Relaxed structures: Ia-3 La2O3(110) on Fm-3m AgCl(110)

1 cell of La2O3(110) on 4 of AgCl(110), with [1-11] along [1-1-1]; the film is strained by −2.9% and −2.9% in the plane and +3.2% along its normal. The learned potential PET-MAD placed the film on the substrate, for up to three pairs of terminations. DFT then relaxed up to 6 Å on each side of the interface, with the rest of the substrate held and the rest of the film rigid, and the same atoms of each slab alone.

The interface (48 Ag, 48 Cl, 40 La and 60 O atoms), relaxed in r2SCAN+rVV10:
196
Lattice="7.7811 5.5021 0 -7.7811 5.5021 0 0 0 56" pbc="T T F"
Cl -5.828 5.523 6.804
Cl -1.937 5.523 6.804
Cl 1.954 5.523 6.804
Cl 5.844 5.523 6.804
Ag -1.95 2.767 7.127
Ag 1.941 2.767 7.127
Ag -1.95 8.269 7.127
Ag 1.941 8.269 7.127
Ag 0.01 0.017 8.695
Ag -3.881 5.519 8.695
Ag 0.01 5.519 8.695
Ag 3.901 5.519 8.695
Cl -3.894 2.769 8.926
Cl -0.003 2.769 8.926
Cl 3.887 2.77 8.926
Cl -0.003 8.272 8.926
Cl -5.828 5.508 10.779
Cl -1.937 5.508 10.779
Cl 1.954 5.508 10.779
Cl 5.844 5.508 10.779
Ag -1.95 2.75 10.869
Ag 1.94 2.75 10.869
Ag -1.95 8.252 10.869
Ag 1.94 8.252 10.869
Ag 0 0 12.768
Cl -3.891 2.751 12.768
Cl 0 2.751 12.768
Cl 3.891 2.751 12.768
Ag -3.891 5.502 12.768
Ag 0 5.502 12.768
Ag 3.891 5.502 12.768
Cl 0 8.253 12.768
Ag -1.945 2.751 14.713
Ag 1.945 2.751 14.713
Cl -5.836 5.502 14.713
Cl -1.945 5.502 14.713
Cl 1.945 5.502 14.713
Cl 5.836 5.502 14.713
Ag -1.945 8.253 14.713
Ag 1.945 8.253 14.713
Ag 0 0 16.659
Cl -3.891 2.751 16.659
Cl 0 2.751 16.659
Cl 3.891 2.751 16.659
Ag -3.891 5.502 16.659
Ag 0 5.502 16.659
Ag 3.891 5.502 16.659
Cl 0 8.253 16.659
Ag -1.945 2.751 18.604
Ag 1.945 2.751 18.604
Cl -5.836 5.502 18.604
Cl -1.945 5.502 18.604
Cl 1.945 5.502 18.604
Cl 5.836 5.502 18.604
Ag -1.945 8.253 18.604
Ag 1.945 8.253 18.604
Ag 0 0 20.549
Cl -3.891 2.751 20.549
Cl 0 2.751 20.549
Cl 3.891 2.751 20.549
Ag -3.891 5.502 20.549
Ag 0 5.502 20.549
Ag 3.891 5.502 20.549
Cl 0 8.253 20.549
Ag -1.945 2.751 22.495
Ag 1.945 2.751 22.495
Cl -5.836 5.502 22.495
Cl -1.945 5.502 22.495
Cl 1.945 5.502 22.495
Cl 5.836 5.502 22.495
Ag -1.945 8.253 22.495
Ag 1.945 8.253 22.495
Cl -0.011 2.819 24.338
Cl 3.922 2.855 24.355
Ag -3.885 5.531 24.435
Cl 0.055 8.188 24.407
Cl 3.811 8.18 24.43
Ag -7.706 5.529 24.522
Ag 0.411 5.477 24.696
Ag 3.592 5.497 24.709
Ag 1.977 3.24 26.12
Ag -2.069 2.793 26.216
Ag -1.822 8.315 26.236
Cl -1.823 5.568 26.315
Cl 5.83 5.585 26.345
Cl -5.698 5.79 26.413
Ag 1.885 8.638 26.357
Cl 1.936 5.848 27.029
Cl -0.014 2.876 27.892
Cl 3.965 2.979 27.977
Cl -3.942 3.05 28.276
Cl -0.004 8.61 28.313
Ag -3.273 5.623 28.383
Ag 6.938 5.503 28.615
Ag -0.33 5.382 28.694
Ag 4.036 5.205 29.081
La 1.851 1.979 30.402
La -1.815 2.472 30.359
O -3.844 6.102 30.411
O -0.21 6.575 30.515
O -0.348 0.698 30.607
La 1.873 7.558 30.558
O 4.035 6.614 30.719
La -2.242 7.838 30.761
O 0.211 3.498 30.877
O 3.455 3.433 31.028
O 1.859 9.182 32.157
O -2.25 3.478 32.388
La -0.244 5.075 32.411
O -1.869 9.42 32.486
La -4.009 5.133 32.571
La 3.822 5.061 32.597
O 1.771 6.319 32.604
O -5.836 6.681 32.723
O -2.114 6.547 32.832
La 0.069 10.659 32.792
La 2.05 7.86 34.398
O 3.632 3.579 34.532
O 0.035 4.038 34.563
O 4.084 6.529 34.578
La -2.028 8.113 34.646
O -0.389 1.012 34.739
La -2.045 2.69 34.67
O -4.127 4.057 34.782
O 0.102 9.11 34.773
La 1.668 2.333 34.876
O -2.016 6.497 36.418
La 3.627 5.147 36.457
O 1.704 6.713 36.496
La -0.092 5.098 36.715
O -5.796 6.249 36.654
La -0.092 10.598 36.718
O -2.174 9.452 36.784
O -1.886 3.483 36.935
O 1.828 3.702 37.013
La -3.81 5.053 36.98
La -1.861 7.854 38.526
O -0.276 1.096 38.634
O 3.916 6.16 38.653
O 0.197 9.179 38.679
La 1.844 2.091 38.785
La 1.851 7.503 38.783
O -4.275 3.682 38.893
O -0.208 6.155 38.92
O -3.804 6.606 38.932
La -2.216 2.351 39.047
O 1.877 3.703 40.556
O -2.187 8.982 40.636
La -0.262 10.542 40.594
O -1.904 3.954 40.791
La -3.981 5.108 40.854
La 3.8 5.099 40.853
O -6.066 6.248 40.92
La 0.08 5.154 41.114
O 5.722 6.495 41.148
O 2.006 6.712 41.07
La 2.032 2.35 42.662
O -4.166 3.6 42.769
O -3.692 6.519 42.817
O 0.024 9.537 42.788
La -2.035 2.608 42.919
La -2.037 8.195 42.925
O -0.379 6.515 43.028
O 0.091 3.595 43.07
O 3.679 4.043 43.058
La 1.678 7.843 43.18
O 1.699 1.209 44.746
La -4.164 5.156 44.725
O 5.741 6.471 44.666
O 1.987 6.24 44.932
O -2.181 3.959 45.017
La -0.109 5.12 44.968
La -0.086 10.587 44.979
La 3.972 5.036 45.213
O -1.888 8.971 45.222
O 1.83 9.188 45.275
La -1.866 2.377 46.755
O 0.172 3.69 46.888
O -3.855 6.19 46.91
O -0.294 6.569 46.932
La 1.876 2.07 47.018
La 1.816 7.591 47.096
O -0.167 0.667 47.163
O 3.973 6.585 47.205
O 3.551 3.745 47.253
La -2.161 7.918 47.449
O -2.266 3.5 48.737
O 1.757 9.322 48.656
La -0.343 5.034 48.787
O 5.903 4.238 49.035
La -3.96 5.126 48.982
La 3.808 5.202 48.991
O 1.742 5.97 49.067
O -2.081 6.422 49.246
O -5.818 6.731 49.196
La 0.176 10.763 49.242

The strained slab of Ia-3 La2O3(110) alone (40 La and 60 O atoms), relaxed in r2SCAN+rVV10:
100
Lattice="7.7811 5.5021 0 -7.7811 5.5021 0 0 0 32" pbc="T T F"
La -1.785 2.299 6.555
O 0.146 3.541 6.706
O -3.925 6.102 6.662
O -0.22 6.823 6.662
La 1.848 1.921 6.767
La 1.85 7.587 6.835
O 3.959 6.762 6.873
O -0.317 0.706 6.965
La -2.311 7.762 7.025
O 3.443 3.479 7.108
La -0.244 5.042 8.415
O 1.857 9.184 8.45
O -2.163 3.428 8.53
La 3.845 5.095 8.695
O -1.895 9.391 8.717
La -3.985 5.066 8.765
O 1.748 6.287 8.76
O -2.09 6.48 9.025
O -5.803 6.679 8.991
La 0.057 10.624 9.056
La 2.051 7.819 10.603
O 3.625 3.596 10.689
O 0.043 4.069 10.674
O 4.096 6.521 10.738
La -2.024 2.692 10.842
La -2.046 8.096 10.837
O -0.383 1.011 10.963
O -4.113 4.014 10.984
O 0.093 9.068 11.002
La 1.672 2.354 11.084
La 3.636 5.132 12.643
O -2.007 6.481 12.604
O 1.712 6.698 12.682
O -5.787 6.234 12.84
La -0.083 5.083 12.902
La -0.083 10.583 12.904
O -2.165 9.437 12.97
O -1.878 3.468 13.121
O 1.836 3.687 13.199
La -3.801 5.038 13.166
La -1.853 7.839 14.712
O -0.267 1.081 14.82
O 3.925 6.145 14.839
O 0.205 9.164 14.866
La 1.852 2.076 14.971
La 1.86 7.487 14.97
O -4.266 3.667 15.079
O -0.199 6.14 15.106
O -3.795 6.591 15.118
La -2.207 2.336 15.233
O 1.885 3.688 16.742
O -2.178 8.967 16.823
La -0.253 10.527 16.781
O -1.895 3.938 16.977
La -3.972 5.093 17.04
La 3.808 5.084 17.04
O -6.057 6.233 17.106
La 0.089 5.139 17.301
O 5.731 6.48 17.334
O 2.015 6.697 17.256
La 2.041 2.335 18.848
O -4.157 3.585 18.955
O -3.684 6.503 19.003
O 0.032 9.522 18.974
La -2.026 2.593 19.105
La -2.028 8.18 19.111
O 3.688 4.028 19.244
O -0.37 6.5 19.214
O 0.1 3.58 19.257
La 1.687 7.828 19.366
La -4.155 5.141 20.911
O 5.75 6.456 20.852
O -6.074 6.696 20.932
O 1.996 6.224 21.119
O -2.172 3.944 21.203
La -0.101 5.104 21.154
La -0.077 10.572 21.165
La 3.98 5.021 21.399
O -1.879 8.956 21.408
O 1.839 9.173 21.461
La -1.857 2.362 22.941
O 0.18 3.675 23.074
O -3.846 6.175 23.096
O -0.285 6.554 23.119
La 1.884 2.054 23.204
O -0.158 0.652 23.349
La 1.825 7.576 23.282
O 3.559 3.73 23.44
O 3.982 6.57 23.391
La -2.152 7.903 23.635
O 1.766 9.306 24.842
O -2.257 3.485 24.923
La -0.335 5.019 24.973
O 5.912 4.223 25.221
La -3.951 5.111 25.168
La 3.817 5.187 25.177
O 1.75 5.955 25.254
O -2.072 6.407 25.432
O -5.809 6.716 25.382
La 0.185 10.748 25.428

The interface (48 Ag, 48 Cl, 40 La and 60 O atoms), relaxed in r2SCAN+rVV10:
196
Lattice="7.7811 5.5021 0 -7.7811 5.5021 0 0 0 56" pbc="T T F"
Cl -5.828 5.523 6.735
Cl -1.937 5.523 6.735
Cl 1.954 5.523 6.735
Cl 5.844 5.523 6.735
Ag -1.95 2.767 7.057
Ag 1.941 2.767 7.057
Ag -1.95 8.269 7.057
Ag 1.941 8.269 7.057
Ag 0.01 0.017 8.626
Ag -3.881 5.519 8.626
Ag 0.01 5.519 8.626
Ag 3.901 5.519 8.626
Cl -3.894 2.769 8.856
Cl -0.003 2.769 8.856
Cl 3.887 2.77 8.856
Cl -0.003 8.272 8.856
Cl -5.828 5.508 10.71
Cl -1.937 5.508 10.71
Cl 1.954 5.508 10.71
Cl 5.844 5.508 10.71
Ag -1.95 2.75 10.8
Ag 1.94 2.75 10.8
Ag -1.95 8.252 10.8
Ag 1.94 8.252 10.8
Ag 0 0 12.699
Cl -3.891 2.751 12.699
Cl 0 2.751 12.699
Cl 3.891 2.751 12.699
Ag -3.891 5.502 12.699
Ag 0 5.502 12.699
Ag 3.891 5.502 12.699
Cl 0 8.253 12.699
Ag -1.945 2.751 14.644
Ag 1.945 2.751 14.644
Cl -5.836 5.502 14.644
Cl -1.945 5.502 14.644
Cl 1.945 5.502 14.644
Cl 5.836 5.502 14.644
Ag -1.945 8.253 14.644
Ag 1.945 8.253 14.644
Ag 0 0 16.59
Cl -3.891 2.751 16.59
Cl 0 2.751 16.59
Cl 3.891 2.751 16.59
Ag -3.891 5.502 16.59
Ag 0 5.502 16.59
Ag 3.891 5.502 16.59
Cl 0 8.253 16.59
Ag -1.945 2.751 18.535
Ag 1.945 2.751 18.535
Cl -5.836 5.502 18.535
Cl -1.945 5.502 18.535
Cl 1.945 5.502 18.535
Cl 5.836 5.502 18.535
Ag -1.945 8.253 18.535
Ag 1.945 8.253 18.535
Ag 0 0 20.48
Cl -3.891 2.751 20.48
Cl 0 2.751 20.48
Cl 3.891 2.751 20.48
Ag -3.891 5.502 20.48
Ag 0 5.502 20.48
Ag 3.891 5.502 20.48
Cl 0 8.253 20.48
Ag -1.945 2.751 22.425
Ag 1.945 2.751 22.425
Cl -5.836 5.502 22.425
Cl -1.945 5.502 22.425
Cl 1.945 5.502 22.425
Cl 5.836 5.502 22.425
Ag -1.945 8.253 22.425
Ag 1.945 8.253 22.425
Cl 0.058 2.72 24.323
Cl 3.863 2.747 24.291
Cl 0.001 8.216 24.32
Cl -3.833 2.76 24.368
Ag -0.021 5.463 24.408
Ag 3.998 5.479 24.407
Ag 7.633 5.483 24.439
Ag -3.805 5.496 24.479
Ag -1.974 7.407 25.894
Cl -5.911 5.429 26.158
Ag 1.987 8.26 26.223
Ag -1.864 2.362 26.332
Ag 1.868 2.733 26.332
Cl 2.126 5.524 26.367
Cl -1.497 4.929 26.587
Cl 5.74 5.328 26.574
Cl -3.719 7.803 27.811
Cl -0.023 7.72 27.966
Cl -3.947 3.363 28.212
Ag 0.115 10.558 28.185
Cl 0.187 2.166 28.377
Ag 3.259 5.128 28.47
Ag 0.205 5.265 28.789
Ag -3.8 5.539 29.255
O 3.881 4.355 30.324
O -0.074 10.055 30.348
La 1.736 8.438 30.421
La -1.916 8.483 30.418
La -1.985 2.892 30.64
O 0.068 4.091 30.615
La 2.094 2.9 30.807
O -3.686 6.893 30.874
O 3.704 7.447 31.004
O -0.018 7.256 31.179
O -1.629 1.519 32.45
O -2.181 4.356 32.421
La 4.055 5.639 32.374
O 2.033 9.514 32.495
La -0.047 5.423 32.612
O -2.044 9.428 32.64
La -0.004 10.81 32.586
O 1.66 1.517 32.679
O 2.093 4.371 32.723
La -4.089 5.679 32.884
La -2.15 2.843 34.428
O 0 7.022 34.442
O 3.731 6.778 34.489
O -3.781 7.278 34.63
La 1.911 2.914 34.684
O -0.174 4.056 34.745
La 1.922 8.404 34.681
La -1.782 8.471 34.925
O 0.129 10.036 34.893
O -3.915 4.299 34.984
La 0.158 5.667 36.493
O 1.741 1.415 36.6
O -1.851 1.85 36.619
O 2.215 4.334 36.648
La -3.909 5.925 36.75
La 3.871 6.01 36.756
O 5.528 4.33 36.859
O -1.783 6.913 36.902
O 1.805 7.36 36.889
La -0.196 0.156 37.011
O -3.89 4.311 38.522
La 1.753 2.962 38.561
O -0.17 4.528 38.6
La -1.966 2.913 38.819
La -1.966 8.413 38.822
O 0.111 9.566 38.758
O -4.048 7.267 38.887
O 4.021 6.8 39.038
O -0.046 1.517 39.117
La 2.097 8.37 39.084
La -3.736 5.669 40.629
O 5.631 4.413 40.738
O 2.042 3.975 40.757
O -1.677 6.994 40.783
La -0.023 5.318 40.887
La -0.03 10.91 40.889
O -2.082 3.97 41.024
O -5.678 4.421 41.036
O 1.632 7 40.997
La 3.691 5.668 41.15
O 0.003 1.518 42.66
O -4.061 6.797 42.74
La -2.136 8.357 42.698
O 4.003 7.271 42.895
La 1.926 2.914 42.957
La 1.926 8.425 42.958
O -0.159 9.565 43.024
La -1.794 2.969 43.218
O 0.132 4.527 43.174
O 3.848 4.311 43.252
La 0.157 0.189 44.762
O 1.749 6.903 44.85
O -5.559 4.348 44.886
O -1.828 7.331 44.86
La 3.885 5.918 45.008
La -3.919 6.012 45.013
O -2.25 4.349 45.106
O -1.785 1.429 45.174
O 1.798 1.9 45.178
La -0.196 5.648 45.236
O 3.924 4.319 46.815
La 1.791 8.461 46.791
O -0.136 10.022 46.842
La -2.004 2.925 47.148
O 0.086 4.131 47.086
O 3.734 7.215 47.132
La -1.96 8.408 47.056
O -3.778 6.775 47.306
La 2.072 2.879 47.418
O -0.02 7.021 47.403
O -1.613 1.341 48.755
La 4.147 5.591 48.818
O -5.623 4.021 48.866
O -2.113 4.615 48.979
La -0.007 5.45 49.027
La -0.015 10.78 49.05
O 1.702 1.394 49.13
O 2.047 4.675 49.178
O -2.017 9.416 49.161
La -4.152 5.636 49.292

The strained slab of Ia-3 La2O3(110) alone (40 La and 60 O atoms), relaxed in r2SCAN+rVV10:
100
Lattice="7.7811 5.5021 0 -7.7811 5.5021 0 0 0 32" pbc="T T F"
O 3.947 4.227 6.517
La 1.68 8.551 6.559
O -0.111 10.023 6.567
O 0.111 3.791 6.738
La -1.957 2.981 6.824
O 3.721 7.52 6.808
La -1.96 8.441 6.778
La 2.198 2.862 7.001
O -3.668 6.85 7.062
O 0.097 7.154 7.162
La 4.034 5.705 8.354
O -1.692 1.538 8.566
O -2.131 4.384 8.595
O 2.026 9.475 8.625
La 0.022 5.376 8.698
La -0.016 10.857 8.759
O 1.677 1.496 8.909
O 2.144 4.38 8.859
O -2.064 9.484 8.872
La -4.076 5.684 9.034
O 0.015 6.998 10.525
La -2.133 2.838 10.583
O 3.738 6.772 10.59
La 1.96 2.931 10.834
O -3.749 7.26 10.784
La 1.936 8.387 10.821
O -0.14 4.048 10.874
O 0.149 10.025 11.043
O -3.898 4.274 11.141
La -1.762 8.467 11.078
La 0.175 5.662 12.632
O 1.757 1.41 12.739
O -1.834 1.845 12.759
O 2.231 4.329 12.788
La -3.893 5.92 12.89
La 3.887 6.005 12.896
O 5.544 4.325 12.999
O -1.767 6.908 13.041
O 1.821 7.355 13.028
La -0.18 0.151 13.151
La 1.769 2.957 14.7
O -3.874 4.307 14.661
O -0.154 4.523 14.739
O 0.127 9.561 14.897
La -1.95 2.908 14.959
O -4.032 7.262 15.027
La -1.95 8.408 14.961
O 4.037 6.795 15.178
La 2.113 8.365 15.223
O -0.03 1.512 15.256
La -3.719 5.664 16.769
O 2.058 3.971 16.896
O 5.647 4.408 16.877
O -1.661 6.989 16.922
La -0.007 5.313 17.026
La -0.014 10.905 17.028
O 1.648 6.995 17.136
O -2.066 3.965 17.163
O -5.662 4.416 17.175
La 3.708 5.663 17.29
O 0.019 1.513 18.799
La -2.119 8.352 18.838
O -4.044 6.793 18.88
O 4.02 7.266 19.034
La 1.942 2.909 19.097
La 1.942 8.42 19.097
O -0.143 9.56 19.163
O 0.148 4.522 19.313
La -1.778 2.964 19.358
O 3.864 4.306 19.391
La 0.173 0.184 20.901
O -5.543 4.343 21.025
O 1.765 6.898 20.989
O -1.812 7.326 21
La 3.901 5.913 21.148
O -2.233 4.344 21.246
La -3.902 6.007 21.152
O -1.768 1.424 21.313
O 1.815 1.895 21.317
La -0.18 5.643 21.375
La 1.807 8.456 22.931
O 3.941 4.315 22.954
O -0.12 10.017 22.982
O 0.102 4.126 23.225
La -1.944 8.403 23.195
La -1.988 2.92 23.287
O 3.75 7.21 23.271
O -3.761 6.77 23.445
O -0.003 7.016 23.543
La 2.088 2.875 23.557
O -1.597 1.337 24.894
O -5.606 4.016 25.005
La 4.164 5.586 24.957
O -2.097 4.611 25.118
La 0.009 5.445 25.166
La 0.001 10.775 25.189
O 1.718 1.389 25.269
O 2.063 4.67 25.317
O -2.001 9.411 25.3
La -4.136 5.631 25.432
